Relaxed structures: Pm-3m TmMg(100) on P63/mmc Mg(0001)

11 cells of TmMg(100) on 18 of Mg(0001), with [021] along [5-4-10]; the film is strained by +1.0% and −0.8% in the plane and +0.0% along its normal. The learned potential PET-MAD placed the film on the substrate, for up to three pairs of terminations. DFT then relaxed up to 6 Å on each side of the interface, with the rest of the substrate held and the rest of the film rigid, and the same atoms of each slab alone.

The interface (134 Mg and 44 Tm atoms), relaxed in r2SCAN+rVV10:
178
Lattice="-1.5709 8.1625 0 -18.8505 0 0 0 0 40.32" pbc="T T F"
Mg -17.28 0.907 6.781
Mg -14.138 0.907 6.781
Mg -10.996 0.907 6.781
Mg -7.854 0.907 6.781
Mg -4.713 0.907 6.781
Mg -1.571 0.907 6.781
Mg -18.85 3.628 6.781
Mg -15.709 3.628 6.781
Mg -12.567 3.628 6.781
Mg -9.425 3.628 6.781
Mg -6.283 3.628 6.781
Mg -3.142 3.628 6.781
Mg -17.279 6.349 6.781
Mg -14.138 6.349 6.781
Mg -10.996 6.349 6.781
Mg -7.854 6.349 6.781
Mg -4.713 6.349 6.781
Mg -1.571 6.349 6.781
Mg -18.849 1.813 9.397
Mg -15.707 1.813 9.397
Mg -12.566 1.813 9.397
Mg -9.424 1.813 9.397
Mg -6.282 1.813 9.397
Mg -3.14 1.813 9.397
Mg -17.278 4.534 9.397
Mg -14.137 4.534 9.397
Mg -10.995 4.534 9.397
Mg -7.853 4.534 9.397
Mg -4.711 4.534 9.397
Mg -1.57 4.534 9.397
Mg -18.849 7.255 9.397
Mg -15.707 7.255 9.397
Mg -12.566 7.255 9.397
Mg -9.424 7.255 9.397
Mg -6.282 7.255 9.397
Mg -3.14 7.255 9.397
Mg -17.28 0.907 11.994
Mg -14.138 0.907 11.994
Mg -10.996 0.907 11.994
Mg -7.854 0.907 11.994
Mg -4.713 0.907 11.994
Mg -1.571 0.907 11.994
Mg -18.851 3.628 11.994
Mg -15.709 3.628 11.994
Mg -12.567 3.628 11.994
Mg -9.425 3.628 11.994
Mg -6.284 3.628 11.994
Mg -3.142 3.628 11.994
Mg -17.28 6.349 11.994
Mg -14.138 6.349 11.994
Mg -10.996 6.349 11.994
Mg -7.854 6.349 11.994
Mg -4.713 6.349 11.994
Mg -1.571 6.349 11.994
Mg -15.725 1.806 14.451
Mg -3.132 1.815 14.504
Mg -14.123 4.449 14.513
Mg -4.759 4.572 14.499
Mg -15.697 7.177 14.453
Mg -3.079 7.289 14.543
Mg -12.532 1.793 14.576
Mg -9.445 1.826 14.63
Mg -17.295 4.591 14.607
Mg -1.508 4.612 14.577
Mg -12.556 7.268 14.619
Mg -6.344 7.321 14.573
Mg -18.79 1.9 14.681
Mg -6.301 1.875 14.66
Mg -11.037 4.544 14.67
Mg -7.869 4.571 14.723
Mg -9.45 7.263 14.69
Mg -18.811 7.326 14.811
Mg -14.236 0.755 16.8
Mg -3.137 3.678 16.86
Mg -14.176 6.196 16.943
Mg -15.792 3.468 16.988
Mg -4.696 6.411 16.957
Mg -1.583 0.978 17.069
Mg -7.889 1.029 17.289
Mg -4.605 1.063 17.311
Mg -9.477 3.499 17.319
Mg -12.782 3.411 17.406
Mg -1.748 6.457 17.534
Mg -7.848 6.655 17.48
Mg -6.202 3.902 17.567
Mg -11.027 6.06 17.575
Mg -17.093 6.231 17.579
Mg -11.183 0.611 17.679
Mg -18.997 3.725 17.849
Mg -17.155 0.856 17.9
Tm -14.203 0.565 19.89
Tm -3.033 4.163 19.934
Tm -13.464 5.74 19.986
Tm -5.332 7.146 19.976
Tm -0.702 1.161 20.108
Tm -6.055 1.893 20.116
Tm -11.165 2.82 20.134
Tm -16.54 3.56 20.059
Tm -8.303 4.911 20.128
Tm -10.52 7.972 20.145
Tm -18.848 6.426 20.205
Mg -11.637 0.163 21.894
Mg -16.847 0.924 21.854
Mg -3.352 1.591 21.899
Mg -13.888 3.123 21.876
Mg -19.229 3.792 21.876
Mg -5.614 4.563 21.903
Mg -16.127 6.152 21.868
Mg -2.691 6.733 21.897
Mg -8.61 2.365 22.005
Mg -10.907 5.378 21.966
Mg -7.898 7.51 21.966
Tm -14.264 0.534 23.717
Tm -0.672 1.21 23.705
Tm -5.968 1.982 23.75
Tm -11.269 2.743 23.744
Tm -16.557 3.515 23.694
Tm -2.973 4.188 23.721
Tm -13.547 5.707 23.725
Tm -18.828 6.445 23.709
Tm -5.264 7.178 23.735
Tm -8.258 4.952 23.754
Tm -10.556 7.938 23.75
Mg -11.618 0.136 25.55
Mg -16.901 0.878 25.55
Mg -3.335 1.62 25.55
Mg -8.619 2.362 25.55
Mg -13.903 3.104 25.55
Mg -19.186 3.846 25.55
Mg -5.62 4.588 25.55
Mg -10.904 5.33 25.55
Mg -16.188 6.072 25.55
Mg -2.621 6.814 25.55
Mg -7.905 7.557 25.55
Tm -14.26 0.507 27.418
Tm -0.693 1.249 27.418
Tm -5.977 1.991 27.418
Tm -11.261 2.733 27.418
Tm -16.544 3.475 27.418
Tm -2.978 4.217 27.418
Tm -8.262 4.959 27.418
Tm -13.546 5.701 27.418
Tm -18.829 6.443 27.418
Tm -5.263 7.186 27.418
Tm -10.547 7.928 27.418
Mg -11.615 0.136 29.325
Mg -16.899 0.878 29.325
Mg -3.332 1.62 29.325
Mg -8.616 2.362 29.325
Mg -13.9 3.104 29.325
Mg -19.184 3.846 29.325
Mg -5.617 4.588 29.325
Mg -10.901 5.33 29.325
Mg -16.185 6.072 29.325
Mg -2.618 6.814 29.325
Mg -7.902 7.556 29.325
Tm -14.258 0.506 31.273
Tm -0.691 1.248 31.273
Tm -5.975 1.99 31.273
Tm -11.259 2.732 31.273
Tm -16.543 3.474 31.273
Tm -2.976 4.216 31.273
Tm -8.26 4.958 31.273
Tm -13.544 5.7 31.273
Tm -18.828 6.442 31.273
Tm -5.261 7.184 31.273
Tm -10.545 7.926 31.273
Mg -11.613 0.135 33.265
Mg -16.897 0.877 33.265
Mg -3.33 1.619 33.265
Mg -8.614 2.361 33.265
Mg -13.898 3.103 33.265
Mg -19.182 3.845 33.265
Mg -5.615 4.587 33.265
Mg -10.899 5.329 33.265
Mg -16.183 6.071 33.265
Mg -2.616 6.813 33.265
Mg -7.9 7.556 33.265

The strained slab of Pm-3m TmMg(100) alone (44 Mg and 44 Tm atoms), relaxed in r2SCAN+rVV10:
88
Lattice="-1.5709 8.1625 0 -18.8505 0 0 0 0 26.88" pbc="T T F"
Tm -14.253 0.523 6.977
Tm -0.686 1.265 6.977
Tm -5.97 2.007 6.977
Tm -11.254 2.749 6.977
Tm -16.538 3.491 6.977
Tm -2.971 4.233 6.977
Tm -8.255 4.975 6.977
Tm -13.539 5.717 6.977
Tm -18.823 6.459 6.977
Tm -5.256 7.202 6.977
Tm -10.54 7.944 6.977
Mg -11.611 0.152 8.754
Mg -16.895 0.894 8.754
Mg -3.328 1.636 8.754
Mg -8.612 2.378 8.754
Mg -13.896 3.12 8.754
Mg -19.18 3.862 8.754
Mg -5.613 4.604 8.754
Mg -10.897 5.346 8.754
Mg -16.181 6.088 8.754
Mg -2.614 6.83 8.754
Mg -7.898 7.573 8.754
Tm -14.253 0.523 10.598
Tm -0.687 1.265 10.598
Tm -5.971 2.007 10.598
Tm -11.254 2.749 10.598
Tm -16.538 3.491 10.598
Tm -2.971 4.234 10.598
Tm -8.255 4.976 10.598
Tm -13.539 5.718 10.598
Tm -18.823 6.46 10.598
Tm -5.256 7.202 10.598
Tm -10.54 7.944 10.598
Mg -11.612 0.152 12.458
Mg -16.895 0.894 12.458
Mg -3.329 1.636 12.458
Mg -8.613 2.378 12.458
Mg -13.897 3.121 12.458
Mg -19.18 3.863 12.458
Mg -5.614 4.605 12.458
Mg -10.898 5.347 12.458
Mg -16.181 6.089 12.458
Mg -2.615 6.831 12.458
Mg -7.899 7.573 12.458
Tm -14.254 0.523 14.326
Tm -0.687 1.265 14.326
Tm -5.971 2.007 14.326
Tm -11.255 2.749 14.326
Tm -16.538 3.492 14.326
Tm -2.972 4.234 14.326
Tm -8.256 4.976 14.326
Tm -13.54 5.718 14.326
Tm -18.823 6.46 14.326
Tm -5.257 7.202 14.326
Tm -10.541 7.944 14.326
Mg -11.609 0.152 16.234
Mg -16.893 0.894 16.234
Mg -3.326 1.636 16.234
Mg -8.61 2.378 16.234
Mg -13.894 3.12 16.234
Mg -19.178 3.862 16.234
Mg -5.611 4.605 16.234
Mg -10.895 5.347 16.234
Mg -16.179 6.089 16.234
Mg -2.612 6.831 16.234
Mg -7.896 7.573 16.234
Tm -14.252 0.522 18.181
Tm -0.685 1.264 18.181
Tm -5.969 2.006 18.181
Tm -11.253 2.748 18.181
Tm -16.537 3.49 18.181
Tm -2.97 4.232 18.181
Tm -8.254 4.974 18.181
Tm -13.538 5.716 18.181
Tm -18.822 6.458 18.181
Tm -5.255 7.2 18.181
Tm -10.539 7.942 18.181
Mg -11.607 0.151 20.173
Mg -16.891 0.893 20.173
Mg -3.324 1.635 20.173
Mg -8.608 2.377 20.173
Mg -13.892 3.119 20.173
Mg -19.176 3.862 20.173
Mg -5.609 4.604 20.173
Mg -10.893 5.346 20.173
Mg -16.177 6.088 20.173
Mg -2.61 6.83 20.173
Mg -7.894 7.572 20.173

The interface (134 Mg and 44 Tm atoms), relaxed in r2SCAN+rVV10:
178
Lattice="-1.5709 8.1625 0 -18.8505 0 0 0 0 40.32" pbc="T T F"
Mg -17.28 0.907 7.001
Mg -14.138 0.907 7.001
Mg -10.996 0.907 7.001
Mg -7.854 0.907 7.001
Mg -4.713 0.907 7.001
Mg -1.571 0.907 7.001
Mg -18.85 3.628 7.001
Mg -15.709 3.628 7.001
Mg -12.567 3.628 7.001
Mg -9.425 3.628 7.001
Mg -6.283 3.628 7.001
Mg -3.142 3.628 7.001
Mg -17.279 6.349 7.001
Mg -14.138 6.349 7.001
Mg -10.996 6.349 7.001
Mg -7.854 6.349 7.001
Mg -4.713 6.349 7.001
Mg -1.571 6.349 7.001
Mg -18.849 1.813 9.617
Mg -15.707 1.813 9.617
Mg -12.566 1.813 9.617
Mg -9.424 1.813 9.617
Mg -6.282 1.813 9.617
Mg -3.14 1.813 9.617
Mg -17.278 4.534 9.617
Mg -14.137 4.534 9.617
Mg -10.995 4.534 9.617
Mg -7.853 4.534 9.617
Mg -4.711 4.534 9.617
Mg -1.57 4.534 9.617
Mg -18.849 7.255 9.617
Mg -15.707 7.255 9.617
Mg -12.566 7.255 9.617
Mg -9.424 7.255 9.617
Mg -6.282 7.255 9.617
Mg -3.14 7.255 9.617
Mg -17.28 0.907 12.214
Mg -14.138 0.907 12.214
Mg -10.996 0.907 12.214
Mg -7.854 0.907 12.214
Mg -4.713 0.907 12.214
Mg -1.571 0.907 12.214
Mg -18.851 3.628 12.214
Mg -15.709 3.628 12.214
Mg -12.567 3.628 12.214
Mg -9.425 3.628 12.214
Mg -6.284 3.628 12.214
Mg -3.142 3.628 12.214
Mg -17.28 6.349 12.214
Mg -14.138 6.349 12.214
Mg -10.996 6.349 12.214
Mg -7.854 6.349 12.214
Mg -4.713 6.349 12.214
Mg -1.571 6.349 12.214
Mg -12.544 1.809 14.748
Mg -3.169 1.781 14.677
Mg -14.152 4.528 14.731
Mg -4.766 4.551 14.729
Mg -3.131 7.215 14.711
Mg -15.74 7.26 14.74
Mg -15.731 1.836 14.79
Mg -9.417 1.825 14.794
Mg -18.822 1.861 14.832
Mg -1.531 4.54 14.756
Mg -10.997 4.552 14.792
Mg -12.549 7.263 14.768
Mg -9.421 7.26 14.83
Mg -6.307 7.29 14.837
Mg -6.267 1.856 14.89
Mg -17.302 4.577 14.888
Mg -7.851 4.552 14.891
Mg -18.852 7.309 14.908
Mg -3.158 3.525 17.05
Mg -1.634 0.837 17.103
Mg -14.098 0.948 17.229
Mg -14.159 6.419 17.194
Mg -12.624 3.651 17.297
Mg -4.665 6.3 17.296
Mg -10.983 0.817 17.428
Mg -7.875 0.919 17.389
Mg -9.49 3.51 17.431
Mg -15.671 3.611 17.383
Mg -1.671 6.314 17.381
Mg -11.006 6.188 17.517
Mg -7.874 6.457 17.545
Mg -4.654 0.968 17.659
Mg -17.203 6.283 17.69
Mg -19.013 3.599 17.796
Mg -6.271 3.779 17.812
Mg -17.287 0.843 17.902
Mg -3.482 4.278 19.815
Mg -14.033 5.224 19.845
Mg -0.955 1.071 19.912
Mg -11.648 2.538 19.901
Mg -10.879 7.915 19.929
Mg -14.818 0.225 19.963
Mg -6.507 1.728 20.015
Mg -16.972 3.274 20.046
Mg -8.646 4.802 19.978
Mg -19.196 6.315 20.028
Mg -5.815 6.975 19.952
Tm -3.751 1.481 21.826
Tm -11.354 5.142 21.848
Tm -13.615 8.062 21.83
Tm -9.076 2.194 21.948
Tm -14.304 2.865 21.949
Tm -0.825 3.686 21.901
Tm -6.035 4.412 21.913
Tm -16.566 5.851 21.949
Tm -3.073 6.671 21.937
Tm -17.334 0.688 21.992
Tm -8.364 7.379 21.953
Mg -1.146 1.091 23.749
Mg -6.39 1.812 23.727
Mg -11.693 2.531 23.741
Mg -16.997 3.293 23.74
Mg -8.704 4.781 23.739
Mg -19.253 6.242 23.739
Mg -5.708 7.032 23.73
Mg -11.006 7.732 23.738
Mg -14.672 0.295 23.753
Mg -3.417 4.034 23.753
Mg -13.956 5.508 23.752
Tm -17.337 0.693 25.541
Tm -3.77 1.435 25.541
Tm -9.054 2.177 25.541
Tm -14.338 2.919 25.541
Tm -0.771 3.661 25.541
Tm -6.055 4.403 25.541
Tm -11.339 5.145 25.541
Tm -16.622 5.887 25.541
Tm -3.056 6.629 25.541
Tm -8.34 7.371 25.541
Tm -13.623 8.113 25.541
Mg -14.695 0.322 27.408
Mg -1.128 1.064 27.408
Mg -6.412 1.806 27.408
Mg -11.696 2.548 27.408
Mg -16.98 3.29 27.408
Mg -3.413 4.032 27.408
Mg -8.697 4.774 27.408
Mg -13.98 5.516 27.408
Mg -19.264 6.258 27.408
Mg -5.698 7 27.408
Mg -10.982 7.742 27.408
Tm -17.339 0.692 29.349
Tm -3.772 1.434 29.349
Tm -9.056 2.176 29.349
Tm -14.34 2.918 29.349
Tm -0.773 3.66 29.349
Tm -6.057 4.402 29.349
Tm -11.341 5.144 29.349
Tm -16.625 5.886 29.349
Tm -3.058 6.628 29.349
Tm -8.342 7.37 29.349
Tm -13.626 8.112 29.349
Mg -14.692 0.324 31.279
Mg -1.125 1.066 31.279
Mg -6.409 1.808 31.279
Mg -11.693 2.55 31.279
Mg -16.977 3.292 31.279
Mg -3.41 4.034 31.279
Mg -8.694 4.776 31.279
Mg -13.978 5.518 31.279
Mg -19.262 6.26 31.279
Mg -5.695 7.002 31.279
Mg -10.979 7.744 31.279
Tm -17.334 0.692 33.158
Tm -3.767 1.434 33.158
Tm -9.051 2.176 33.158
Tm -14.335 2.918 33.158
Tm -0.768 3.66 33.158
Tm -6.052 4.402 33.158
Tm -11.336 5.144 33.158
Tm -16.619 5.886 33.158
Tm -3.053 6.628 33.158
Tm -8.337 7.37 33.158
Tm -13.621 8.112 33.158

The strained slab of Pm-3m TmMg(100) alone (44 Mg and 44 Tm atoms), relaxed in r2SCAN+rVV10:
88
Lattice="-1.5709 8.1625 0 -18.8505 0 0 0 0 26.88" pbc="T T F"
Mg -14.697 0.324 6.84
Mg -1.129 1.064 6.84
Mg -6.417 1.808 6.84
Mg -11.697 2.55 6.84
Mg -16.981 3.291 6.84
Mg -3.416 4.035 6.84
Mg -8.699 4.775 6.841
Mg -13.983 5.517 6.84
Mg -19.268 6.261 6.84
Mg -5.7 7.001 6.84
Mg -10.982 7.745 6.841
Tm -17.339 0.695 8.836
Tm -3.772 1.436 8.835
Tm -9.056 2.179 8.836
Tm -14.34 2.921 8.835
Tm -0.773 3.663 8.835
Tm -6.057 4.405 8.836
Tm -11.341 5.147 8.836
Tm -16.625 5.888 8.835
Tm -3.059 6.631 8.836
Tm -8.341 7.373 8.836
Tm -13.626 8.115 8.835
Mg -14.697 0.323 10.71
Mg -1.131 1.066 10.71
Mg -6.414 1.808 10.711
Mg -11.698 2.55 10.71
Mg -16.983 3.292 10.71
Mg -3.415 4.033 10.71
Mg -8.7 4.776 10.711
Mg -13.983 5.518 10.71
Mg -19.267 6.26 10.71
Mg -5.701 7.002 10.711
Mg -10.984 7.744 10.71
Tm -17.34 0.695 12.559
Tm -3.773 1.437 12.559
Tm -9.057 2.179 12.559
Tm -14.341 2.921 12.559
Tm -0.774 3.663 12.559
Tm -6.058 4.405 12.559
Tm -11.342 5.147 12.559
Tm -16.626 5.889 12.559
Tm -3.059 6.631 12.559
Tm -8.343 7.373 12.559
Tm -13.627 8.115 12.559
Mg -14.698 0.323 14.426
Mg -1.131 1.065 14.426
Mg -6.415 1.808 14.426
Mg -11.699 2.55 14.426
Mg -16.983 3.292 14.426
Mg -3.416 4.034 14.426
Mg -8.7 4.776 14.426
Mg -13.984 5.518 14.426
Mg -19.267 6.26 14.426
Mg -5.701 7.002 14.426
Mg -10.985 7.744 14.426
Tm -17.342 0.694 16.367
Tm -3.775 1.436 16.367
Tm -9.059 2.178 16.367
Tm -14.343 2.92 16.367
Tm -0.776 3.662 16.367
Tm -6.06 4.404 16.367
Tm -11.344 5.146 16.367
Tm -16.628 5.888 16.367
Tm -3.061 6.63 16.367
Tm -8.345 7.372 16.367
Tm -13.629 8.114 16.367
Mg -14.695 0.325 18.297
Mg -1.128 1.067 18.297
Mg -6.412 1.81 18.297
Mg -11.696 2.551 18.297
Mg -16.98 3.294 18.297
Mg -3.413 4.036 18.297
Mg -8.697 4.778 18.297
Mg -13.981 5.52 18.297
Mg -19.265 6.262 18.297
Mg -5.698 7.004 18.297
Mg -10.982 7.746 18.297
Tm -17.337 0.694 20.176
Tm -3.77 1.436 20.176
Tm -9.054 2.178 20.176
Tm -14.338 2.92 20.176
Tm -0.771 3.662 20.176
Tm -6.055 4.404 20.176
Tm -11.339 5.146 20.176
Tm -16.622 5.888 20.176
Tm -3.056 6.63 20.176
Tm -8.34 7.372 20.176
Tm -13.624 8.114 20.176
